Relaxed point defects in La2Se3 (Pnma)

Each is one defect in a periodic cell, named by the atoms that it adds and removes. Nearby atoms may have rearranged, and its site needn't be the most stable one. Unless it was free, the lattice is the bulk crystal's, which may come from another functional.

One La vacancy (La31Se48, charge -2, atomic moments summing to 0.7 μB), relaxed in r2SCAN+rVV10:
79
Lattice="7.914 -8.5886 0 7.914 8.5886 0 0 0 16.474" pbc="T T T"
La 5.826 -1.056 0.718
La 5.828 3.205 0.716
La 5.854 -5.36 0.77
La 13.775 -1.081 0.763
Se 8.926 -5.271 1.047
Se 8.927 -1.067 1.098
Se 8.926 3.212 1.105
Se 8.926 7.424 1.054
Se 4.019 -3.21 1.761
Se 11.933 -3.231 1.758
Se 4.09 1.075 1.753
Se 11.965 1.07 1.808
La 9.014 -3.275 3.381
La 9.016 1.073 3.402
La 9.014 5.422 3.383
Se 6.702 -5.251 3.62
Se 14.611 -1.195 3.617
Se 6.722 -1.044 3.625
Se 6.72 3.192 3.626
Se 10.662 -5.335 4.602
Se 2.753 -1.112 4.606
Se 10.692 -1.062 4.608
Se 10.693 3.207 4.61
La 4.903 1.074 4.774
La 13.148 1.074 4.809
La 5.013 -3.18 4.857
La 5.01 5.327 4.857
Se 7.993 1.072 6.448
Se 7.965 -3.195 6.463
Se 7.965 5.34 6.468
Se 7.934 -7.519 6.566
Se 4.955 -5.362 7.131
Se 12.868 -1.08 7.126
Se 4.951 -1.041 7.129
Se 4.946 3.191 7.131
La 9.745 -5.376 7.481
La 1.835 -1.065 7.483
La 9.784 -1.072 7.507
La 9.786 3.217 7.506
La 6.056 -3.21 8.933
La 6.054 1.071 8.931
La 13.988 1.069 8.948
La 6.055 5.362 8.935
Se 10.872 -3.234 9.346
Se 10.869 5.377 9.35
Se 2.944 1.073 9.364
Se 10.877 1.072 9.357
Se 7.842 -5.353 10.079
Se 7.855 -1.068 10.054
Se 7.849 3.217 10.051
Se 7.846 7.498 10.086
La 10.748 -5.38 11.61
La 2.84 -1.067 11.61
La 10.772 -1.076 11.596
La 10.765 3.218 11.597
Se 5.141 -3.22 11.848
Se 5.144 1.075 11.847
Se 13.061 1.076 11.867
Se 5.139 5.36 11.851
Se 9.104 -3.209 12.851
Se 1.191 1.068 12.924
Se 9.12 1.069 12.857
Se 9.104 5.358 12.85
La 6.813 -5.367 13.108
La 6.802 -1.067 13.096
La 14.722 -1.076 13.108
La 6.807 3.215 13.097
Se 11.848 3.205 14.649
Se 3.897 -1.06 14.655
Se 11.845 -1.054 14.652
Se 3.899 3.201 14.651
Se 6.898 -3.208 15.34
Se 6.948 1.071 15.339
Se 6.904 5.351 15.339
Se 14.816 1.079 15.393
La 10.042 -3.208 15.748
La 10.047 1.077 15.776
La 10.033 5.352 15.753
La 2.095 1.073 15.915

Se in place of one La atom (La31Se49, charge +2, atomic moments summing to 0.7 μB), loosely relaxed in r2SCAN+rVV10:
80
Lattice="7.914 -8.5886 0 7.914 8.5886 0 0 0 16.474" pbc="T T T"
La 5.84 -5.367 0.71
La 5.803 -1.072 0.747
La 13.754 -1.076 0.708
La 5.802 3.216 0.745
Se 8.941 -5.355 1.109
Se 1.028 -1.087 1.107
Se 8.917 -1.085 1.068
Se 8.915 3.23 1.065
Se 4.031 -3.231 1.816
Se 11.947 -3.212 1.816
Se 4.015 1.072 1.826
Se 11.946 1.073 1.773
La 9.068 1.074 3.2
La 9.04 -3.206 3.362
La 1.151 1.073 3.364
La 9.041 5.349 3.361
Se 6.753 -5.351 3.614
Se 14.668 -1.089 3.612
Se 6.767 -1.01 3.67
Se 6.767 3.155 3.669
Se 10.679 -1.017 4.604
Se 10.679 3.161 4.603
Se 10.715 -5.333 4.656
Se 2.798 -1.108 4.65
La 13.005 1.074 4.838
La 5.091 -3.201 4.858
La 5.09 5.35 4.854
La 5.043 1.072 4.998
Se 7.971 -7.516 6.403
Se 7.936 -3.131 6.434
Se 7.935 5.274 6.433
Se 7.839 1.077 6.765
Se 4.986 -5.348 7.108
Se 12.9 -1.096 7.107
Se 4.862 -0.91 7.322
Se 4.869 3.042 7.332
La 9.686 -5.321 7.506
La 1.772 -1.124 7.5
La 9.851 -1.077 7.499
La 9.852 3.223 7.499
La 5.967 -3.156 8.894
La 13.984 1.071 8.94
La 5.963 5.301 8.893
Se 6.648 1.074 9.054
Se 10.904 1.074 9.345
Se 10.783 -3.166 9.363
Se 2.611 1.069 9.412
Se 10.783 5.312 9.362
Se 7.82 -5.319 10.035
Se 7.838 -0.916 9.99
Se 7.836 3.063 9.989
Se 7.822 7.462 10.035
La 10.751 -5.339 11.606
La 2.839 -1.109 11.605
La 10.837 -1.041 11.648
Se 5.186 1.071 11.562
La 10.835 3.191 11.647
Se 5.161 -3.204 11.816
Se 5.16 5.348 11.814
Se 13.095 1.076 11.854
Se 9.064 -3.141 12.796
Se 1.195 1.07 12.848
Se 9.085 1.073 12.839
Se 9.061 5.286 12.796
La 6.819 -5.354 13.111
La 14.729 -1.087 13.11
La 6.757 -1.049 13.143
La 6.757 3.195 13.142
Se 3.898 -1.059 14.618
Se 11.829 -1.082 14.647
Se 3.899 3.206 14.618
Se 11.832 3.227 14.647
Se 6.931 -7.515 15.351
Se 6.916 -3.209 15.358
Se 6.891 1.07 15.361
Se 6.915 5.356 15.357
La 10.022 -3.227 15.729
La 10.041 1.073 15.717
La 10.021 5.37 15.73
La 2.106 1.075 15.763
